Relaxed structures: P-6m2 MoC(10-10) on Im-3m W(110)

9 cells of MoC(10-10) on 10 of W(110), with [0001] along [1-1-5]; the film is strained by −0.3% and −4.1% in the plane and +1.2% along its normal. The learned potential PET-MAD placed the film on the substrate, for up to three pairs of terminations. DFT then relaxed up to 6 Å on each side of the interface, with the rest of the substrate held and the rest of the film rigid, and the same atoms of each slab alone.

The interface (45 C, 45 Mo and 60 W atoms), relaxed in r2SCAN+rVV10:
150
Lattice="-6.3832 -5.1584 0 7.295 -5.1584 0 0 0 38.4" pbc="T T F"
W -0.911 -9.024 7.302
W 1.825 -9.024 7.302
W -4.559 -6.445 7.302
W -1.823 -6.445 7.302
W 0.913 -6.445 7.302
W 3.648 -6.445 7.302
W -2.735 -3.866 7.302
W 0.001 -3.866 7.302
W 2.736 -3.866 7.302
W -0.911 -1.287 7.302
W -2.734 -7.736 9.453
W 0.001 -7.736 9.453
W 2.737 -7.736 9.453
W -6.382 -5.157 9.453
W -3.646 -5.157 9.453
W -0.911 -5.157 9.453
W 1.825 -5.157 9.453
W 4.561 -5.157 9.453
W -1.823 -2.578 9.453
W 0.913 -2.578 9.453
W 1.824 -9.027 11.681
W -1.824 -6.448 11.681
W 0.912 -6.448 11.681
W 3.647 -6.448 11.681
W -2.736 -3.869 11.681
W 0 -3.869 11.681
W 2.736 -3.869 11.681
W 5.471 -3.869 11.681
W -0.912 -1.29 11.681
W 1.824 -1.29 11.681
W 0.007 -7.733 13.915
W 2.74 -7.738 13.919
W -3.643 -5.158 13.917
W -0.908 -5.161 13.914
W 1.824 -5.158 13.927
W 4.555 -5.156 13.914
W 7.29 -5.159 13.917
W -1.824 -2.579 13.927
W 0.907 -2.578 13.919
W 3.641 -2.583 13.914
W -0.924 -9.011 16.127
W 1.837 -9.03 16.134
W -1.812 -6.463 16.126
W -2.714 -3.886 16.141
W -0.934 -1.272 16.141
W 1.811 -1.285 16.134
W 0.925 -6.442 16.152
W 3.646 -6.444 16.195
W 0.001 -3.871 16.195
W 2.723 -3.874 16.152
W 2.749 -7.868 18.376
W 0.091 -7.75 18.384
W -0.918 -5.253 18.415
W -3.572 -5.174 18.362
W 4.566 -5.062 18.415
W 7.219 -5.141 18.362
W -1.824 -2.579 18.44
W 3.556 -2.566 18.384
W 0.898 -2.448 18.375
W 1.823 -5.158 18.522
C -0.504 -8.974 20.036
C 1.583 -7.041 20.001
C -2.231 -6.498 20.035
C 2.064 -3.272 20.001
C 3.681 -5.445 20.236
C -0.033 -4.869 20.236
C -3.985 -4.207 20.169
C 0.338 -0.948 20.169
C -1.823 -2.578 20.435
Mo 1.393 -9.168 20.991
Mo -0.323 -6.859 20.994
Mo -4.128 -6.304 20.991
Mo 5.67 -5.749 21.019
Mo -2.022 -4.565 21.019
Mo 3.971 -3.455 20.995
Mo 3.521 -7.435 21.054
Mo 1.824 -5.157 21.141
Mo 0.127 -2.879 21.054
C 2.468 -8.305 22.695
C -1.367 -7.736 22.684
C 4.614 -6.582 22.738
C 0.744 -6.037 22.739
C -3.097 -5.438 22.684
C 6.745 -4.876 22.684
C 2.904 -4.277 22.739
C -0.965 -3.732 22.738
C 1.181 -2.01 22.695
Mo -5.015 -5.157 23.548
Mo 0.553 -8.028 23.558
Mo 2.685 -6.304 23.586
Mo -1.174 -5.729 23.565
Mo 4.822 -4.585 23.565
Mo 0.963 -4.009 23.586
Mo -2.895 -3.432 23.569
Mo 3.095 -2.286 23.558
Mo -0.751 -1.723 23.569
C -0.506 -8.884 25.248
C 1.622 -7.164 25.248
C -2.228 -6.591 25.248
C 3.75 -5.445 25.248
C -0.1 -4.872 25.248
C -3.951 -4.299 25.248
C 2.027 -3.152 25.248
C -1.823 -2.579 25.248
C 0.305 -0.86 25.248
Mo 1.419 -9.167 26.109
Mo 3.547 -7.447 26.109
Mo -0.303 -6.874 26.109
Mo -4.154 -6.301 26.109
Mo 5.675 -5.728 26.109
Mo 1.824 -5.155 26.109
Mo -2.026 -4.582 26.109
Mo 3.952 -3.436 26.109
Mo 0.102 -2.862 26.109
C 2.482 -8.31 27.796
C -1.368 -7.736 27.796
C 4.609 -6.59 27.796
C 0.759 -6.017 27.796
C -3.091 -5.444 27.796
C 6.737 -4.871 27.796
C 2.887 -4.298 27.796
C -0.963 -3.724 27.796
C 1.165 -2.005 27.796
Mo 0.559 -8.021 28.659
Mo 2.687 -6.301 28.659
Mo -1.164 -5.728 28.659
Mo -5.014 -5.155 28.659
Mo 4.814 -4.581 28.659
Mo 0.964 -4.008 28.659
Mo -2.886 -3.435 28.659
Mo 3.092 -2.289 28.659
Mo -0.758 -1.716 28.659
C -0.505 -8.884 30.365
C 1.623 -7.164 30.365
C -2.227 -6.591 30.365
C 3.751 -5.445 30.365
C -0.099 -4.872 30.365
C -3.949 -4.299 30.365
C 2.028 -3.152 30.365
C -1.822 -2.579 30.365
C 0.306 -0.86 30.365
Mo 1.423 -9.168 31.123
Mo 3.551 -7.449 31.123
Mo -0.299 -6.875 31.123
Mo -4.149 -6.302 31.123
Mo 5.679 -5.729 31.123
Mo 1.829 -5.156 31.123
Mo -2.021 -4.583 31.123
Mo 3.956 -3.436 31.123
Mo 0.106 -2.863 31.123

The strained slab of P-6m2 MoC(10-10) alone (45 C and 45 Mo atoms), relaxed in r2SCAN+rVV10:
90
Lattice="-6.3832 -5.1584 0 7.295 -5.1584 0 0 0 24" pbc="T T F"
C -0.507 -8.88 6.553
C 1.621 -7.161 6.553
C -2.229 -6.588 6.553
C 3.749 -5.441 6.553
C -0.101 -4.868 6.553
C -3.952 -4.295 6.553
C 2.026 -3.149 6.553
C -1.824 -2.576 6.553
C 0.304 -0.856 6.553
Mo 1.419 -9.167 7.204
Mo 3.546 -7.447 7.204
Mo -0.304 -6.874 7.204
Mo -4.154 -6.301 7.204
Mo 5.674 -5.728 7.204
Mo 1.824 -5.155 7.204
Mo -2.026 -4.582 7.204
Mo 3.952 -3.435 7.204
Mo 0.101 -2.862 7.204
C 2.483 -8.307 8.928
C -1.368 -7.734 8.928
C 4.61 -6.588 8.928
C 0.76 -6.015 8.928
C -3.09 -5.441 8.928
C 6.738 -4.868 8.928
C 2.888 -4.295 8.928
C -0.962 -3.722 8.928
C 1.165 -2.003 8.928
Mo 0.558 -8.021 9.776
Mo 2.685 -6.301 9.776
Mo -1.165 -5.728 9.776
Mo -5.015 -5.155 9.776
Mo 4.813 -4.582 9.776
Mo 0.963 -4.009 9.776
Mo -2.887 -3.435 9.776
Mo 3.091 -2.289 9.776
Mo -0.76 -1.716 9.776
C -0.506 -8.882 11.46
C 1.622 -7.163 11.46
C -2.228 -6.589 11.46
C 3.75 -5.443 11.46
C -0.1 -4.87 11.46
C -3.951 -4.297 11.46
C 2.027 -3.151 11.46
C -1.823 -2.577 11.46
C 0.305 -0.858 11.46
Mo 1.419 -9.165 12.321
Mo 3.547 -7.446 12.321
Mo -0.303 -6.873 12.321
Mo -4.154 -6.299 12.321
Mo 5.675 -5.726 12.321
Mo 1.824 -5.153 12.321
Mo -2.026 -4.58 12.321
Mo 3.952 -3.434 12.321
Mo 0.102 -2.86 12.321
C 2.482 -8.308 14.008
C -1.368 -7.735 14.008
C 4.609 -6.588 14.008
C 0.759 -6.015 14.008
C -3.091 -5.442 14.008
C 6.737 -4.869 14.008
C 2.887 -4.296 14.008
C -0.963 -3.723 14.008
C 1.165 -2.003 14.008
Mo 0.559 -8.019 14.871
Mo 2.687 -6.299 14.871
Mo -1.164 -5.726 14.871
Mo -5.014 -5.153 14.871
Mo 4.814 -4.58 14.871
Mo 0.964 -4.007 14.871
Mo -2.886 -3.433 14.871
Mo 3.092 -2.287 14.871
Mo -0.758 -1.714 14.871
C -0.504 -8.882 16.578
C 1.623 -7.163 16.578
C -2.227 -6.589 16.578
C 3.751 -5.443 16.578
C -0.099 -4.87 16.578
C -3.949 -4.297 16.578
C 2.029 -3.151 16.578
C -1.822 -2.577 16.578
C 0.306 -0.858 16.578
Mo 1.423 -9.166 17.335
Mo 3.551 -7.447 17.335
Mo -0.299 -6.874 17.335
Mo -4.149 -6.3 17.335
Mo 5.679 -5.727 17.335
Mo 1.829 -5.154 17.335
Mo -2.022 -4.581 17.335
Mo 3.956 -3.435 17.335
Mo 0.106 -2.862 17.335
